Relaxed structures from a DFT study of Au on Ga's site in InGaZnO4 (P2/m)

They can include metastable forms and reference structures, such as a clean host or a free molecule. Learned potentials proposed many of the starting structures, and made any amorphous part.

A periodic cell (AuGa23In24O96Zn24, charge +1, net moment 1 μB), relaxed in HSE06:
168
Lattice="-9.4983 3.2922 -8.6329 -2.0037 -9.8765 8.6329 -7.7547 6.5843 8.6329" pbc="T T T"
O -11.466 4.98 -5.407
O -8.6 3.303 -5.333
In -10.463 -0.034 -4.275
In -7.62 1.645 -4.329
In -10.465 3.328 -4.283
O -6.641 -0.003 -3.311
O -12.378 3.269 -3.34
O -9.533 -1.664 -3.173
O -9.537 1.648 -3.195
Zn -12.437 0.024 -1.333
Zn -6.684 0.005 -1.326
Ga -3.816 1.678 -1.272
Zn -12.435 3.287 -1.332
Zn -6.698 3.298 -1.342
Zn -12.455 6.585 -1.307
Ga -9.544 -1.643 -1.223
Ga -9.544 1.649 -1.244
Ga -9.554 4.941 -1.237
Ga -15.329 8.224 -1.236
O -10.46 0.005 -1.06
O -10.46 3.292 -1.063
O -10.468 -3.284 -1.035
O -4.689 0.008 -1.034
O -7.696 -1.642 -0.919
O -7.702 1.648 -0.932
O -13.466 1.657 -0.946
O -13.459 4.924 -0.945
O -9.535 -4.908 0.929
O -9.534 -1.632 0.922
O -3.886 -1.639 0.862
O -9.541 1.649 0.92
O -3.822 1.7 0.933
O -15.275 4.901 0.939
O -9.55 4.932 0.931
O -15.332 8.222 0.942
O -6.774 -3.291 1.035
O -12.552 -3.223 1.037
O -12.536 0.026 1.041
O -6.78 0.01 1.042
O -1.05 0.236 1.033
O -12.533 3.289 1.044
O -6.798 3.293 1.048
O -12.555 6.576 1.04
Ga -7.693 -4.933 1.236
Ga -7.688 -1.641 1.235
Au -1.662 -1.649 1.179
Ga -7.702 1.65 1.241
Zn -10.533 -6.546 1.323
Zn -4.812 -3.351 1.327
Zn -10.567 -3.269 1.322
Ga -13.464 -1.593 1.254
Zn -10.56 0.009 1.325
Zn -4.819 0.069 1.328
Ga -13.455 1.657 1.252
Zn -10.561 3.286 1.327
Ga -13.439 4.924 1.255
Zn -16.279 6.533 1.333
O -7.694 -4.929 3.179
O -13.467 -1.629 3.198
O -7.692 -1.646 3.176
O -1.794 -1.647 3.154
O -7.703 1.646 3.189
O -13.461 1.652 3.195
O -13.432 4.931 3.207
O -7.706 4.931 3.194
O -13.463 8.225 3.18
O -10.616 -3.285 3.306
O -4.828 -3.28 3.301
O -10.61 0.001 3.308
O -4.831 -0.001 3.305
O -16.358 3.285 3.328
O -10.604 3.288 3.316
O -4.857 3.3 3.323
O -16.347 6.565 3.312
O -10.61 6.578 3.314
In -6.76 -6.58 4.301
In -9.622 -4.925 4.302
In -3.879 -4.941 4.332
In -12.507 -3.267 4.34
In -6.749 -3.287 4.304
In -15.389 -1.641 4.332
In -9.629 -1.646 4.304
In -3.888 -1.642 4.325
In -12.513 0.003 4.314
In -6.753 -0.002 4.303
In -15.379 1.643 4.33
In -9.631 1.636 4.316
In -3.88 1.657 4.339
In -12.498 3.286 4.322
In -6.756 3.288 4.314
In -15.366 4.925 4.328
In -9.62 4.934 4.293
In -12.503 6.585 4.314
O -8.658 -6.579 5.303
O -2.907 -6.589 5.329
O -14.413 -3.279 5.34
O -8.649 -3.288 5.305
O -2.88 -3.26 5.293
O -14.411 0.001 5.332
O -8.648 -0.01 5.306
O -14.389 3.29 5.335
O -8.659 3.288 5.326
O -5.827 -8.23 5.425
O -11.543 -4.919 5.446
O -5.804 -4.927 5.425
O -11.555 -1.637 5.442
O -5.802 -1.642 5.43
O -11.569 1.642 5.433
O -5.807 1.638 5.44
O -17.31 1.633 5.461
O -11.503 4.936 5.481
Zn -2.952 -6.543 7.314
Zn -8.698 -3.304 7.293
Zn -14.462 -0.011 7.316
Zn -8.701 -0.046 7.294
Zn -8.67 3.17 7.282
Zn -14.435 3.293 7.319
Zn -8.674 6.698 7.283
Ga -5.81 -4.921 7.375
Ga -11.562 -1.657 7.387
Ga -5.809 -1.647 7.386
Ga -11.566 1.614 7.37
Ga -5.799 1.622 7.388
Ga -17.303 1.659 7.403
Ga -11.544 4.939 7.388
O -6.727 -6.561 7.569
O -12.476 -3.297 7.59
O -6.725 -3.284 7.576
O -18.223 0.01 7.626
O -12.483 -0.019 7.591
O -6.726 -0.008 7.589
O -12.438 3.285 7.605
O -6.717 3.266 7.616
O -3.994 -8.176 7.662
O -9.718 -4.941 7.706
O -3.971 -4.897 7.679
O -15.493 -1.65 7.723
O -9.725 -1.675 7.703
O -15.46 1.65 7.711
O -9.739 1.582 7.662
O -9.605 4.933 7.798
O -5.799 -4.921 9.556
O -11.554 -1.665 9.569
O -5.793 -1.652 9.559
O -11.569 1.598 9.571
O -8.793 -3.315 9.688
O -8.798 -0.068 9.691
O -14.565 -0.009 9.676
O -8.796 3.053 9.664
Ga -4.019 -8.087 9.937
Ga -9.713 -4.947 9.874
Ga -15.479 -1.655 9.87
Ga -9.717 -1.695 9.889
Ga -9.763 1.503 9.943
Zn -6.842 -6.537 9.967
Zn -12.58 -3.303 9.956
Zn -6.82 -3.285 9.966
Zn -12.598 -0.042 9.959
Zn -6.818 -0.022 9.971
O -9.717 -1.665 11.84
O -12.611 -0.001 11.947
O -9.715 1.612 11.864
O -6.863 -3.292 11.956
In -8.761 -3.3 12.952
In -11.641 -1.646 12.953
In -8.756 -0.023 12.978
O -10.668 -3.303 13.962
O -7.831 -4.942 14.092

A periodic cell (AuGa23In24O96Zn24), relaxed in HSE06:
168
Lattice="-9.4983 3.2922 -8.6329 -2.0037 -9.8765 8.6329 -7.7547 6.5843 8.6329" pbc="T T T"
O -11.465 4.978 -5.413
O -8.586 3.301 -5.33
In -10.46 -0.025 -4.289
In -7.614 1.644 -4.33
In -10.462 3.32 -4.295
O -6.658 -0.002 -3.309
O -12.377 3.268 -3.345
O -9.539 -1.657 -3.176
O -9.529 1.648 -3.19
Zn -12.436 0.03 -1.343
Zn -6.687 0.018 -1.314
Ga -3.821 1.694 -1.278
Zn -12.434 3.289 -1.339
Zn -6.698 3.302 -1.343
Zn -12.45 6.579 -1.31
Ga -9.543 -1.642 -1.227
Ga -9.547 1.655 -1.246
Ga -9.554 4.939 -1.24
Ga -15.318 8.223 -1.231
O -10.461 0.008 -1.053
O -4.715 0.069 -1.132
O -10.463 3.297 -1.066
O -10.467 -3.285 -1.04
O -13.452 4.922 -0.958
O -7.697 -1.642 -0.926
O -13.463 1.66 -0.94
O -7.711 1.664 -0.927
O -4.052 -1.64 0.769
O -9.536 -4.914 0.925
O -9.537 -1.637 0.917
O -9.552 1.662 0.927
O -3.829 1.69 0.933
O -15.258 4.901 0.945
O -9.552 4.933 0.936
O -15.311 8.222 0.938
O -6.801 -3.304 1.03
O -12.556 -3.223 1.035
O -12.539 0.029 1.049
O -6.812 0.023 1.044
O -1.012 0.263 1.013
O -12.529 3.294 1.046
O -12.546 6.57 1.04
O -6.803 3.3 1.058
Ga -7.698 -4.94 1.235
Ga -13.464 -1.594 1.247
Ga -7.685 -1.643 1.225
Au -1.583 -1.65 1.177
Ga -7.711 1.657 1.245
Zn -10.538 -6.555 1.321
Zn -10.569 -3.277 1.315
Zn -4.814 -3.302 1.313
Zn -10.557 0.008 1.314
Zn -4.822 0.019 1.313
Ga -13.454 1.664 1.26
Ga -13.431 4.925 1.287
Zn -16.279 6.537 1.327
Zn -10.564 3.294 1.356
O -7.695 -4.932 3.181
O -13.466 -1.633 3.192
O -7.689 -1.649 3.173
O -1.77 -1.646 3.166
O -13.456 1.662 3.2
O -7.707 1.653 3.196
O -13.417 4.932 3.231
O -7.715 4.936 3.21
O -13.451 8.214 3.189
O -10.612 -3.291 3.301
O -4.831 -3.284 3.304
O -10.599 -0.007 3.297
O -4.835 0.006 3.306
O -16.362 3.29 3.318
O -10.608 3.296 3.342
O -4.86 3.303 3.322
O -16.339 6.566 3.309
O -10.612 6.571 3.338
In -6.754 -6.577 4.286
In -9.618 -4.929 4.303
In -3.876 -4.935 4.321
In -12.506 -3.274 4.331
In -6.744 -3.285 4.301
In -15.388 -1.642 4.329
In -9.624 -1.649 4.295
In -3.872 -1.64 4.289
In -12.509 -0.002 4.294
In -6.748 -0.002 4.295
In -15.379 1.645 4.321
In -9.628 1.634 4.321
In -3.878 1.654 4.33
In -6.757 3.29 4.324
In -15.366 4.928 4.323
In -9.628 4.935 4.346
In -12.491 3.291 4.386
In -12.494 6.581 4.38
O -8.65 -6.579 5.305
O -2.903 -6.578 5.325
O -14.41 -3.281 5.333
O -8.646 -3.289 5.305
O -2.878 -3.257 5.29
O -14.406 -0.001 5.321
O -8.641 -0.019 5.303
O -14.413 3.289 5.33
O -8.652 3.281 5.342
O -5.81 -8.193 5.41
O -11.541 -4.923 5.441
O -5.801 -4.923 5.424
O -11.551 -1.645 5.432
O -5.794 -1.641 5.428
O -11.555 1.605 5.414
O -5.805 1.636 5.437
O -17.31 1.64 5.453
O -11.502 4.938 5.531
Zn -2.952 -6.54 7.311
Zn -8.698 -3.305 7.292
Zn -14.459 -0.015 7.305
Zn -8.699 -0.047 7.291
Zn -8.675 3.178 7.311
Zn -14.437 3.282 7.327
Zn -8.683 6.69 7.311
Ga -5.81 -4.913 7.371
Ga -11.561 -1.666 7.377
Ga -5.803 -1.642 7.377
Ga -11.57 1.6 7.361
Ga -5.789 1.626 7.385
Ga -17.304 1.653 7.398
O -12.464 3.226 7.5
Ga -11.592 4.94 7.501
O -6.731 -6.543 7.575
O -12.473 -3.302 7.582
O -6.724 -3.276 7.578
O -18.212 0.006 7.607
O -12.483 -0.037 7.59
O -6.722 -0.005 7.593
O -9.742 1.569 7.646
O -6.7 3.265 7.606
O -3.999 -8.161 7.655
O -9.72 -4.938 7.704
O -3.971 -4.89 7.681
O -15.479 -1.655 7.715
O -9.726 -1.679 7.7
O -15.465 1.634 7.699
O -9.581 4.934 7.805
O -5.8 -4.919 9.559
O -11.555 -1.672 9.576
O -5.792 -1.649 9.565
O -11.573 1.611 9.561
O -8.756 3.025 9.639
O -8.795 -3.315 9.691
O -8.804 -0.067 9.688
O -14.563 -0.013 9.683
Ga -4.022 -8.101 9.923
Ga -9.717 -4.944 9.892
Ga -15.467 -1.66 9.881
Ga -9.719 -1.693 9.892
Zn -12.59 -0.03 9.948
Ga -9.766 1.518 9.929
Zn -6.84 -6.549 9.963
Zn -12.577 -3.305 9.984
Zn -6.82 -3.283 9.966
Zn -6.821 -0.013 9.961
O -9.715 -1.664 11.841
O -12.601 0.006 11.935
O -9.714 1.617 11.856
O -6.867 -3.291 11.955
In -8.763 -3.298 12.964
In -11.638 -1.64 12.954
In -8.756 -0.015 12.971
O -10.663 -3.289 13.977
O -7.822 -4.942 14.09

A periodic cell (AuGa23In24O96Zn24, charge -1, net moment 1 μB), relaxed in HSE06:
168
Lattice="-9.4983 3.2922 -8.6329 -2.0037 -9.8765 8.6329 -7.7547 6.5843 8.6329" pbc="T T T"
O -11.452 4.952 -5.429
O -8.6 3.287 -5.307
In -10.491 -0.011 -4.277
In -7.625 1.643 -4.314
In -10.492 3.302 -4.283
O -6.668 -0.004 -3.315
O -12.404 3.305 -3.3
O -9.548 -1.652 -3.176
O -9.535 1.645 -3.166
Zn -12.441 0.019 -1.315
Zn -6.697 0.018 -1.318
Ga -3.826 1.688 -1.287
Zn -12.436 3.299 -1.316
Zn -6.703 3.297 -1.336
Zn -12.437 6.581 -1.332
Ga -15.286 8.225 -1.254
Ga -9.544 -1.649 -1.229
Ga -9.551 1.653 -1.231
Ga -9.552 4.936 -1.24
O -4.737 0.077 -1.146
O -10.461 3.297 -1.051
O -10.461 -3.294 -1.039
O -10.459 0.001 -1.032
O -7.697 -1.646 -0.926
O -13.468 1.661 -0.928
O -7.714 1.661 -0.921
O -13.446 4.94 -0.941
O -4.177 -1.648 0.744
O -9.518 -4.93 0.917
O -9.532 -1.649 0.924
O -0.863 0.329 0.884
O -9.555 1.661 0.933
O -3.789 1.672 0.935
O -15.253 4.914 0.928
O -9.545 4.935 0.939
O -15.286 8.224 0.93
O -6.806 -3.315 1.034
O -12.546 -3.219 1.03
O -12.54 0.026 1.043
O -12.525 3.295 1.043
O -12.528 6.578 1.049
O -6.825 0.027 1.056
O -6.804 3.298 1.065
Ga -7.693 -4.948 1.235
Ga -7.679 -1.651 1.227
Au -1.874 -1.655 1.226
Ga -13.467 -1.604 1.23
Ga -13.459 1.665 1.243
Zn -10.526 -6.578 1.342
Zn -10.565 -3.302 1.301
Zn -4.82 -3.335 1.332
Zn -10.553 -0.002 1.315
Zn -4.83 0.04 1.327
Ga -7.717 1.659 1.263
Ga -13.43 4.935 1.262
Zn -16.271 6.563 1.341
Zn -10.559 3.298 1.369
O -7.701 -4.94 3.185
O -7.687 -1.658 3.176
O -13.464 -1.638 3.178
O -13.466 1.66 3.179
O -7.714 1.656 3.209
O -13.44 4.937 3.204
O -7.719 4.935 3.229
O -13.459 8.218 3.184
O -10.608 -3.302 3.295
O -4.842 -3.294 3.319
O -1.92 -1.648 3.305
O -10.594 -0.006 3.296
O -4.843 -0.002 3.315
O -16.368 3.301 3.297
O -10.6 3.297 3.349
O -4.867 3.29 3.312
O -16.36 6.584 3.324
O -10.6 6.571 3.349
In -6.756 -6.581 4.278
In -9.628 -4.941 4.309
In -3.876 -4.939 4.317
In -12.506 -3.288 4.312
In -6.748 -3.293 4.308
In -9.626 -1.656 4.288
In -15.388 -1.643 4.296
In -3.873 -1.645 4.331
In -12.511 -0.006 4.276
In -6.749 -0.005 4.298
In -15.388 1.65 4.302
In -3.879 1.65 4.316
In -15.382 4.936 4.309
In -9.63 1.638 4.354
In -12.507 3.292 4.354
In -6.761 3.288 4.353
In -9.636 4.934 4.397
In -12.507 6.582 4.352
O -8.648 -6.583 5.311
O -2.894 -6.569 5.32
O -14.405 -3.28 5.312
O -8.652 -3.298 5.304
O -2.906 -3.3 5.339
O -14.407 -0.001 5.298
O -8.64 -0.035 5.299
O -14.429 3.292 5.309
O -5.83 -8.193 5.398
O -11.55 -4.93 5.442
O -5.811 -4.936 5.432
O -11.557 -1.652 5.419
O -5.803 -1.649 5.442
O -11.58 1.602 5.391
O -5.798 1.625 5.435
O -17.303 1.662 5.436
O -8.654 3.279 5.372
O -11.571 4.937 5.479
Zn -2.948 -6.548 7.309
Zn -8.705 -3.312 7.293
Zn -14.449 -0.012 7.282
Zn -8.702 -0.048 7.292
Ga -11.575 1.599 7.342
Zn -14.445 3.277 7.309
Ga -5.819 -4.922 7.374
Ga -11.559 -1.668 7.367
Ga -5.811 -1.64 7.388
Ga -17.299 1.641 7.389
Ga -5.789 1.643 7.388
Zn -8.692 3.221 7.396
Zn -8.697 6.644 7.4
O -18.172 -0.01 7.53
O -12.486 3.21 7.474
O -6.664 3.29 7.535
Ga -11.633 4.936 7.457
O -4.015 -8.147 7.601
O -6.74 -6.551 7.594
O -12.468 -3.304 7.576
O -6.73 -3.281 7.583
O -12.482 -0.041 7.584
O -6.721 0.003 7.591
O -9.759 1.552 7.583
O -9.721 -4.945 7.697
O -3.983 -4.902 7.698
O -15.448 -1.653 7.708
O -9.728 -1.687 7.684
O -15.456 1.628 7.682
O -9.738 4.931 7.716
O -8.611 2.949 9.509
O -5.81 -4.92 9.568
O -11.553 -1.674 9.57
O -5.802 -1.644 9.557
O -11.537 1.619 9.558
O -8.805 -3.32 9.689
O -8.808 -0.084 9.677
O -14.541 -0.009 9.689
Ga -3.959 -8.144 9.894
Ga -9.717 -4.949 9.922
Ga -15.45 -1.655 9.874
Ga -9.723 -1.695 9.904
Zn -12.561 -0.019 9.948
Zn -6.829 0.01 9.939
Ga -9.707 1.553 9.902
Zn -6.825 -6.572 9.953
Zn -12.566 -3.304 10
Zn -6.829 -3.281 9.961
O -9.722 -1.668 11.849
O -9.705 1.638 11.839
O -6.878 -3.283 11.944
O -12.594 -0.001 11.938
In -8.768 -3.295 12.994
In -11.637 -1.648 12.99
In -8.758 -0.005 12.951
O -10.662 -3.289 14.01
O -7.788 -4.941 14.06

A periodic cell (AuGa23In24O96Zn24, charge +1, net moment 1 μB), relaxed in DD-r2SCAN (24.7% exact exchange):
168
Lattice="-9.4467 3.2725 -8.5453 -1.9887 -9.8174 8.5453 -7.7065 6.545 8.5453" pbc="T T T"
O -11.402 4.951 -5.353
O -8.552 3.283 -5.28
In -7.577 1.635 -4.284
In -10.403 -0.036 -4.226
In -10.405 3.308 -4.234
O -6.601 -0.005 -3.274
O -12.307 3.251 -3.297
O -9.48 1.637 -3.155
O -9.476 -1.657 -3.136
Zn -12.36 0.024 -1.307
Zn -6.638 0.002 -1.304
Ga -3.796 1.667 -1.251
Zn -12.359 3.268 -1.307
Zn -6.657 3.277 -1.319
Zn -12.382 6.548 -1.285
Ga -9.487 -1.635 -1.204
Ga -9.487 1.637 -1.223
Ga -9.5 4.912 -1.217
Ga -15.245 8.175 -1.218
O -10.405 -3.265 -1.02
O -10.396 0.002 -1.044
O -4.655 0.002 -1.019
O -10.397 3.272 -1.046
O -7.649 -1.634 -0.909
O -13.388 1.648 -0.935
O -7.654 1.635 -0.92
O -13.382 4.896 -0.936
O -9.476 -4.88 0.922
O -9.474 -1.624 0.916
O -3.882 -1.63 0.863
O -9.481 1.637 0.911
O -3.799 1.693 0.923
O -15.184 4.872 0.929
O -9.492 4.904 0.924
O -15.244 8.173 0.934
O -6.732 -3.273 1.023
O -12.477 -3.203 1.023
O -12.46 0.026 1.026
O -6.737 0.008 1.03
O -1.042 0.24 1.021
O -12.458 3.27 1.028
O -6.758 3.272 1.034
O -12.483 6.539 1.026
Ga -7.646 -4.904 1.22
Ga -13.382 -1.582 1.234
Ga -7.639 -1.633 1.219
Au -1.625 -1.639 1.169
Ga -13.373 1.648 1.231
Ga -7.653 1.639 1.223
Ga -13.359 4.896 1.234
Zn -10.475 -6.505 1.303
Zn -10.506 -3.251 1.301
Zn -4.787 -3.343 1.313
Zn -10.497 0.006 1.303
Zn -4.793 0.079 1.315
Zn -10.498 3.265 1.302
Zn -16.189 6.493 1.311
O -7.645 -4.899 3.146
O -7.643 -1.637 3.143
O -1.776 -1.638 3.133
O -13.383 8.176 3.146
O -13.386 -1.62 3.162
O -13.38 1.641 3.157
O -7.654 1.634 3.154
O -13.352 4.902 3.168
O -7.656 4.901 3.157
O -10.552 -3.266 3.27
O -4.796 -3.261 3.269
O -10.545 0 3.271
O -4.798 0 3.273
O -16.26 3.266 3.29
O -10.539 3.266 3.275
O -4.826 3.279 3.287
O -16.251 6.526 3.276
O -10.546 6.541 3.274
In -9.56 4.904 4.241
In -6.718 -6.541 4.259
In -9.563 -4.896 4.259
In -3.854 -4.913 4.294
In -6.706 -3.267 4.265
In -12.432 -3.247 4.296
In -15.297 -1.631 4.288
In -9.57 -1.636 4.261
In -3.858 -1.633 4.283
In -12.437 0.003 4.27
In -6.709 -0.002 4.263
In -15.287 1.633 4.285
In -9.573 1.625 4.272
In -3.854 1.647 4.301
In -12.422 3.266 4.273
In -6.715 3.268 4.271
In -15.274 4.896 4.283
In -12.428 6.546 4.266
O -2.86 -3.243 5.249
O -2.886 -6.552 5.281
O -8.605 -6.54 5.254
O -14.326 -3.257 5.291
O -8.596 -3.268 5.257
O -14.324 0.001 5.28
O -8.594 -0.01 5.258
O -14.3 3.27 5.283
O -8.607 3.269 5.273
O -5.791 -8.182 5.373
O -11.473 -4.887 5.396
O -5.768 -4.899 5.376
O -11.485 -1.627 5.39
O -5.763 -1.633 5.381
O -17.207 1.622 5.408
O -11.5 1.633 5.38
O -5.772 1.629 5.39
O -11.433 4.906 5.417
Zn -8.642 -3.285 7.229
Zn -14.375 -0.011 7.249
Zn -8.645 -0.048 7.23
Zn -8.618 3.148 7.215
Zn -8.621 6.661 7.216
Zn -2.928 -6.503 7.251
Ga -5.775 -4.892 7.309
Ga -11.494 -1.646 7.318
Ga -5.772 -1.637 7.318
Ga -17.2 1.648 7.333
Ga -11.499 1.604 7.301
Ga -5.764 1.614 7.321
Zn -14.341 3.273 7.252
Ga -11.466 4.909 7.305
O -6.685 -6.522 7.497
O -12.401 -3.276 7.518
O -6.682 -3.264 7.504
O -12.409 -0.019 7.516
O -6.683 -0.008 7.516
O -6.677 3.248 7.542
O -12.356 3.27 7.531
O -3.97 -8.124 7.585
O -9.659 -4.913 7.629
O -3.945 -4.867 7.603
O -9.667 -1.667 7.625
O -15.405 -1.639 7.644
O -18.116 0.011 7.551
O -15.367 1.642 7.631
O -9.682 1.569 7.584
O -9.547 4.904 7.711
O -5.758 -4.891 9.46
O -11.481 -1.654 9.472
O -5.753 -1.642 9.463
O -11.499 1.585 9.472
O -8.736 -3.296 9.585
O -8.742 -0.068 9.588
O -14.478 -0.009 9.575
O -8.74 3.028 9.563
Ga -3.991 -8.037 9.83
Ga -9.649 -4.918 9.766
Zn -12.505 -3.282 9.844
Ga -9.654 -1.686 9.782
Ga -15.387 -1.644 9.764
Ga -9.703 1.491 9.836
Zn -6.8 -6.495 9.859
Zn -6.777 -3.264 9.856
Zn -12.525 -0.045 9.852
Zn -6.777 -0.02 9.86
O -9.654 -1.655 11.716
O -9.654 1.602 11.742
O -6.818 -3.272 11.83
O -12.532 0 11.824
In -8.704 -3.28 12.821
In -11.568 -1.636 12.822
In -8.699 -0.024 12.846
O -10.601 -3.284 13.822
O -7.781 -4.913 13.951

A periodic cell (AuGa23In24O96Zn24), relaxed in DD-r2SCAN (24.7% exact exchange):
168
Lattice="-9.4467 3.2725 -8.5453 -1.9887 -9.8174 8.5453 -7.7065 6.545 8.5453" pbc="T T T"
O -11.401 4.947 -5.361
O -8.54 3.28 -5.279
In -7.572 1.632 -4.287
In -10.402 -0.029 -4.242
In -10.404 3.301 -4.247
O -6.621 -0.004 -3.273
O -12.307 3.248 -3.305
O -9.474 1.636 -3.153
O -9.484 -1.652 -3.142
Zn -12.361 0.029 -1.32
Zn -6.645 0.013 -1.294
Ga -3.801 1.682 -1.258
Zn -12.36 3.269 -1.316
Zn -6.658 3.279 -1.321
Zn -12.377 6.541 -1.289
Ga -9.487 -1.636 -1.211
Ga -9.492 1.642 -1.227
Ga -9.5 4.908 -1.22
Ga -15.233 8.173 -1.215
O -4.684 0.064 -1.118
O -10.401 3.275 -1.051
O -10.405 -3.268 -1.027
O -10.398 0.004 -1.039
O -7.652 -1.634 -0.919
O -13.386 1.649 -0.93
O -7.665 1.65 -0.918
O -13.375 4.893 -0.947
O -4.017 -1.632 0.768
O -9.477 -4.886 0.916
O -9.476 -1.631 0.91
O -9.492 1.648 0.917
O -3.805 1.68 0.92
O -15.167 4.872 0.934
O -9.494 4.903 0.925
O -15.221 8.172 0.93
O -6.758 -3.286 1.016
O -12.48 -3.204 1.02
O -12.463 0.028 1.033
O -6.768 0.019 1.029
O -1.005 0.265 1
O -12.454 3.274 1.028
O -6.763 3.278 1.042
O -12.473 6.532 1.023
Ga -7.65 -4.911 1.216
Ga -13.382 -1.584 1.226
Ga -7.635 -1.636 1.208
Au -1.566 -1.641 1.162
Ga -7.661 1.644 1.225
Ga -13.372 1.654 1.238
Zn -10.477 -6.517 1.299
Zn -10.508 -3.26 1.293
Zn -4.784 -3.286 1.293
Zn -10.494 0.004 1.291
Zn -4.791 0.019 1.293
Zn -10.502 3.272 1.33
Ga -13.349 4.896 1.263
Zn -16.187 6.498 1.303
O -7.647 -4.903 3.145
O -7.641 -1.641 3.138
O -1.761 -1.638 3.14
O -13.386 -1.624 3.155
O -7.659 1.64 3.159
O -13.374 1.652 3.162
O -13.336 4.902 3.191
O -7.667 4.905 3.171
O -13.371 8.163 3.154
O -10.549 -3.273 3.264
O -4.801 -3.267 3.268
O -10.534 -0.009 3.259
O -4.804 0.007 3.27
O -16.265 3.269 3.278
O -10.544 3.274 3.301
O -4.829 3.281 3.284
O -16.245 6.526 3.27
O -10.549 6.532 3.297
In -6.713 -6.539 4.243
In -3.843 -1.632 4.241
In -12.433 -0.003 4.249
In -9.56 -4.901 4.259
In -3.851 -4.907 4.279
In -12.431 -3.255 4.286
In -6.701 -3.266 4.258
In -15.297 -1.633 4.283
In -9.565 -1.641 4.251
In -6.705 -0.004 4.252
In -15.287 1.635 4.274
In -9.569 1.622 4.275
In -3.854 1.644 4.289
In -12.415 3.27 4.339
In -6.716 3.268 4.277
In -15.275 4.897 4.275
In -9.569 4.904 4.296
In -12.419 6.541 4.334
O -2.86 -3.24 5.242
O -8.598 -6.541 5.254
O -2.883 -6.541 5.274
O -14.323 -3.261 5.283
O -8.592 -3.271 5.255
O -14.32 -0.001 5.268
O -8.587 -0.021 5.253
O -14.326 3.268 5.277
O -8.6 3.259 5.287
O -5.774 -8.145 5.358
O -11.471 -4.893 5.39
O -5.766 -4.896 5.373
O -11.481 -1.635 5.379
O -5.755 -1.632 5.376
O -17.207 1.628 5.398
O -11.486 1.594 5.362
O -5.77 1.626 5.386
O -11.431 4.907 5.472
Zn -2.927 -6.501 7.245
Zn -8.642 -3.288 7.227
Zn -8.642 -0.05 7.226
Zn -14.371 -0.016 7.237
Zn -8.622 3.155 7.241
Zn -8.629 6.653 7.241
Ga -5.774 -4.886 7.303
Ga -11.493 -1.657 7.308
Ga -5.767 -1.633 7.308
Ga -17.201 1.642 7.326
Ga -11.503 1.589 7.292
Ga -5.754 1.616 7.318
Zn -14.347 3.262 7.258
O -12.385 3.208 7.425
Ga -11.516 4.909 7.423
O -6.689 -6.505 7.502
O -12.398 -3.283 7.51
O -6.681 -3.257 7.505
O -18.105 0.005 7.532
O -12.409 -0.039 7.515
O -6.678 -0.006 7.519
O -6.66 3.246 7.532
O -3.974 -8.111 7.577
O -9.661 -4.911 7.626
O -3.945 -4.861 7.603
O -9.668 -1.672 7.621
O -15.39 -1.645 7.634
O -15.372 1.624 7.619
O -9.685 1.555 7.569
O -9.522 4.904 7.713
O -5.76 -4.891 9.461
O -11.482 -1.662 9.478
O -5.752 -1.64 9.467
O -11.503 1.599 9.461
O -8.702 3.002 9.537
O -8.739 -3.297 9.586
O -8.748 -0.069 9.583
O -14.476 -0.014 9.58
Ga -3.994 -8.051 9.814
Ga -9.654 -4.917 9.782
Ga -15.373 -1.651 9.775
Ga -9.656 -1.685 9.782
Zn -12.516 -0.032 9.838
Zn -6.779 -0.013 9.849
Ga -9.706 1.505 9.819
Zn -6.798 -6.509 9.852
Zn -12.503 -3.286 9.871
Zn -6.777 -3.263 9.853
O -9.653 -1.655 11.715
O -9.654 1.605 11.731
O -6.821 -3.272 11.827
O -12.523 0.005 11.81
In -8.706 -3.279 12.83
In -11.565 -1.632 12.82
In -8.699 -0.017 12.836
O -10.595 -3.27 13.834
O -7.772 -4.913 13.948
